Relaxed structures: R-3m KNdTe2(10-14) on F-43m GaAs(110)

3 cells of KNdTe2(10-14) on 6 of GaAs(110), with [20-2-1] along [1-1-1]; the film is strained by +0.9% and +0.4% in the plane and +0.0% along its normal. The learned potential PET-MAD placed the film on the substrate, for up to three pairs of terminations. DFT then relaxed up to 6 Å on each side of the interface, with the rest of the substrate held and the rest of the film rigid, and the same atoms of each slab alone.

The interface (72 As, 72 Ga, 21 K, 21 Nd and 42 Te atoms), relaxed in r2SCAN+rVV10:
228
Lattice="7.9899 5.6497 0 -7.9899 11.2994 0 0 0 60.48" pbc="T T F"
As -0.008 1.229 7.451
As -4.003 6.878 7.451
As -0.008 6.878 7.451
As 3.987 6.878 7.451
As -4.003 12.528 7.451
As -0.008 12.528 7.451
Ga 1.99 2.421 8.12
Ga -2.005 8.071 8.12
Ga 1.99 8.071 8.12
Ga 5.985 8.071 8.12
Ga -2.005 13.72 8.12
Ga 1.99 13.72 8.12
Ga -0.001 0.015 9.604
Ga -3.996 5.665 9.604
Ga -0.001 5.665 9.604
Ga 3.994 5.665 9.604
Ga -3.996 11.314 9.604
Ga -0.001 11.314 9.604
As -2 4.246 9.704
As 1.995 4.246 9.704
As 5.99 4.246 9.704
As -5.995 9.896 9.704
As -2 9.896 9.704
As 1.995 9.896 9.704
As -0.001 1.387 11.67
Ga 1.997 2.811 11.701
As -3.996 7.037 11.67
As -0.001 7.037 11.67
As 3.994 7.037 11.67
Ga -1.998 8.46 11.701
Ga 1.997 8.46 11.701
Ga 5.992 8.46 11.701
As -3.996 12.687 11.67
As -0.001 12.687 11.67
Ga -1.998 14.11 11.701
Ga 1.997 14.11 11.701
Ga 0 0 13.683
As -1.998 4.237 13.683
As 1.998 4.237 13.683
As 5.992 4.237 13.683
Ga -3.995 5.65 13.683
Ga 0 5.65 13.683
Ga 3.995 5.65 13.683
As -5.992 9.887 13.683
As -1.997 9.887 13.683
As 1.997 9.887 13.683
Ga -3.995 11.299 13.683
Ga 0 11.299 13.683
As 0 1.412 15.681
Ga -1.997 2.825 15.681
Ga 1.998 2.825 15.681
As -3.995 7.062 15.681
As 0 7.062 15.681
As 3.995 7.062 15.681
Ga -5.992 8.475 15.681
Ga -1.998 8.475 15.681
Ga 1.998 8.475 15.681
As -3.995 12.712 15.681
As 0 12.712 15.681
Ga -1.998 14.124 15.681
Ga 0 0 17.678
As -1.998 4.237 17.678
As 1.998 4.237 17.678
As 5.992 4.237 17.678
Ga -3.995 5.65 17.678
Ga 0 5.65 17.678
Ga 3.995 5.65 17.678
As -5.992 9.887 17.678
As -1.997 9.887 17.678
As 1.997 9.887 17.678
Ga -3.995 11.299 17.678
Ga 0 11.299 17.678
As 0 1.412 19.676
Ga -1.997 2.825 19.676
Ga 1.998 2.825 19.676
As -3.995 7.062 19.676
As 0 7.062 19.676
As 3.995 7.062 19.676
Ga -5.992 8.475 19.676
Ga -1.998 8.475 19.676
Ga 1.998 8.475 19.676
As -3.995 12.712 19.676
As 0 12.712 19.676
Ga -1.998 14.124 19.676
Ga 0 0 21.673
As -1.998 4.237 21.673
As 1.998 4.237 21.673
As 5.992 4.237 21.673
Ga -3.995 5.65 21.673
Ga 0 5.65 21.673
Ga 3.995 5.65 21.673
As -5.992 9.887 21.673
As -1.997 9.887 21.673
As 1.997 9.887 21.673
Ga -3.995 11.299 21.673
Ga 0 11.299 21.673
As 0 1.412 23.671
Ga -1.997 2.825 23.671
Ga 1.998 2.825 23.671
As -3.995 7.062 23.671
As 0 7.062 23.671
As 3.995 7.062 23.671
Ga -5.992 8.475 23.671
Ga -1.998 8.475 23.671
Ga 1.998 8.475 23.671
As -3.995 12.712 23.671
As 0 12.712 23.671
Ga -1.998 14.124 23.671
Ga -0.005 5.65 25.63
As -2.009 4.24 25.669
As 1.99 4.236 25.667
Ga 4.002 5.638 25.652
Ga -3.995 5.692 25.725
As -5.973 9.833 25.721
As -2.021 9.898 25.665
As 2.013 9.908 25.664
Ga -4.012 11.311 25.672
Ga -0.006 11.297 25.666
As -1.985 15.528 25.662
Ga 0.03 16.903 25.651
As -0.035 7.227 27.526
Ga -1.901 2.799 27.649
Ga 1.986 2.787 27.648
As 0.024 1.34 27.661
As 4.015 7.094 27.661
Ga 2.029 8.542 27.692
Ga -2.099 8.572 27.725
As -3.998 12.704 27.663
As -0.016 12.699 27.701
Ga -2.03 14.132 27.67
As -3.988 7.031 27.826
Ga 1.998 14.09 27.793
Ga 0.005 5.378 28.966
Ga 3.965 5.239 29.213
Ga 0.016 10.857 29.281
As -5.952 10.119 29.637
As -1.835 4.062 29.738
As 1.885 4.134 29.748
Ga 7.81 5.6 29.683
Ga 4.102 11.028 29.703
As -2.09 9.838 29.8
As -2.055 15.337 29.802
As 2.056 9.68 29.86
Ga -3.871 11.676 29.929
Te -5.692 8.995 32.014
Te -0.29 1.255 32.111
Nd 0.012 4.479 32.391
K 3.988 7.577 32.36
Te -3.261 5.536 32.48
Nd -2.446 8.542 32.584
Nd -5.124 12.287 32.647
Te 0.5 7.587 32.727
K 1.32 11.111 32.738
K -1.281 14.937 32.854
Te 3.202 4.077 32.962
Te -2.022 11.653 32.977
Te -0.1 4.488 35.657
Te -2.707 8.351 35.767
Te -5.369 12.055 35.81
K 7.082 6.752 35.911
Nd 0.431 7.664 35.949
Nd 3.054 3.951 36.03
K 4.425 10.56 35.972
Nd -2.235 11.487 36.038
K 1.768 14.289 35.974
Te 3.562 7.118 36.095
Te 0.93 10.835 36.146
Te -1.753 14.663 36.189
Te 3.049 3.93 39.173
Te 0.386 7.696 39.173
Te -2.277 11.462 39.173
K -0.432 4.247 39.314
Nd 3.561 7.076 39.314
K -3.095 8.014 39.314
Nd 0.898 10.842 39.314
K -5.759 11.78 39.314
Nd -1.765 14.609 39.314
Te 6.735 6.451 39.455
Te 4.072 10.217 39.455
Te 1.408 13.984 39.455
Te 3.512 7.082 42.504
Te 0.849 10.848 42.504
Te -1.814 14.615 42.504
K 2.695 3.633 42.645
Nd 6.688 6.462 42.645
K 0.031 7.4 42.645
Nd 4.024 10.228 42.645
K -2.632 11.166 42.645
Nd 1.361 13.995 42.645
Te -0.792 3.954 42.787
Te -3.455 7.72 42.787
Te -6.119 11.486 42.787
Te 6.639 6.468 45.836
Te 3.976 10.234 45.836
Te 1.312 14.001 45.836
Nd -0.839 3.964 45.977
K 3.158 6.786 45.976
Nd -3.502 7.731 45.977
K 0.494 10.552 45.976
Nd -6.166 11.497 45.977
K -2.169 14.319 45.976
Te 2.334 3.34 46.118
Te -0.329 7.106 46.118
Te -2.992 10.872 46.118
Te -0.8 3.969 49.238
Te -3.463 7.735 49.238
Te -6.127 11.502 49.238
Nd 2.352 3.375 49.37
K 6.372 6.219 49.372
Te 2.879 6.571 49.39
Nd -0.311 7.142 49.37
K 3.708 9.986 49.372
Te 0.216 10.337 49.39
Nd -2.974 10.908 49.37
K 1.045 13.752 49.372
Te -2.448 14.104 49.39
Nd 2.996 6.654 52.517
Nd 0.332 10.421 52.517
Nd -2.331 14.187 52.517
Te 2.463 3.454 52.603
Te -0.2 7.22 52.603
Te -2.864 10.986 52.603
K -1.101 3.757 52.749
K -3.764 7.523 52.749
K -6.427 11.29 52.749
Te 6.04 5.984 52.911
Te 3.377 9.751 52.911
Te 0.714 13.517 52.911

The strained slab of R-3m KNdTe2(10-14) alone (21 K, 21 Nd and 42 Te atoms), relaxed in r2SCAN+rVV10:
84
Lattice="7.9899 5.6497 0 -7.9899 11.2994 0 0 0 33.6" pbc="T T F"
Te -0.439 1.463 6.625
Te -3.102 5.23 6.625
Te -5.766 8.996 6.625
K 3.991 7.421 6.7
K 1.328 11.187 6.7
K -1.336 14.954 6.7
Te 3.072 3.947 6.941
Te 0.409 7.713 6.941
Te -2.254 11.48 6.941
Nd -0.086 4.538 7.076
Nd -2.749 8.305 7.076
Nd -5.412 12.071 7.076
Nd 3.203 4.039 10.123
Te 0.032 4.622 10.119
K 7.147 6.825 10.108
Nd 0.54 7.805 10.123
Te -2.631 8.388 10.119
K 4.484 10.591 10.108
Nd -2.123 11.572 10.123
Te -5.295 12.154 10.119
K 1.82 14.358 10.108
Te 3.654 7.181 10.259
Te 0.99 10.947 10.259
Te -1.673 14.714 10.259
Te 3.17 4.038 13.327
Te 0.506 7.804 13.327
Te -2.157 11.571 13.327
K -0.312 4.356 13.468
Nd 3.681 7.184 13.468
K -2.975 8.122 13.468
Nd 1.018 10.951 13.468
K -5.638 11.889 13.468
Nd -1.645 14.717 13.468
Te 6.855 6.559 13.61
Te 4.192 10.326 13.61
Te 1.529 14.092 13.61
Te 3.633 7.19 16.659
Te 0.969 10.957 16.659
Te -1.694 14.723 16.659
K 2.815 3.742 16.799
Nd 6.808 6.57 16.799
K 0.151 7.508 16.799
Nd 4.145 10.337 16.799
K -2.512 11.275 16.799
Nd 1.481 14.103 16.799
Te -0.672 4.062 16.941
Te -3.335 7.828 16.941
Te -5.998 11.595 16.941
Te 6.759 6.576 19.99
Te 4.096 10.343 19.99
Te 1.433 14.109 19.99
Nd -0.719 4.073 20.131
K 3.278 6.894 20.131
Nd -3.382 7.839 20.131
K 0.615 10.661 20.131
Nd -6.045 11.606 20.131
K -2.049 14.427 20.131
Te 2.455 3.448 20.273
Te -0.208 7.214 20.273
Te -2.872 10.981 20.273
Te -0.68 4.077 23.392
Te -3.343 7.844 23.392
Te -6.006 11.61 23.392
Nd 2.473 3.484 23.524
K 6.492 6.327 23.526
Te 2.999 6.679 23.544
Nd -0.191 7.25 23.524
K 3.829 10.094 23.526
Te 0.336 10.446 23.544
Nd -2.854 11.017 23.524
K 1.165 13.86 23.526
Te -2.327 14.212 23.544
Nd 3.116 6.762 26.671
Nd 0.453 10.529 26.671
Nd -2.211 14.295 26.671
Te 2.583 3.562 26.757
Te -0.08 7.328 26.757
Te -2.743 11.095 26.757
K -0.98 3.865 26.904
K -3.644 7.632 26.904
K -6.307 11.398 26.904
Te 6.16 6.093 27.065
Te 3.497 9.859 27.065
Te 0.834 13.626 27.065
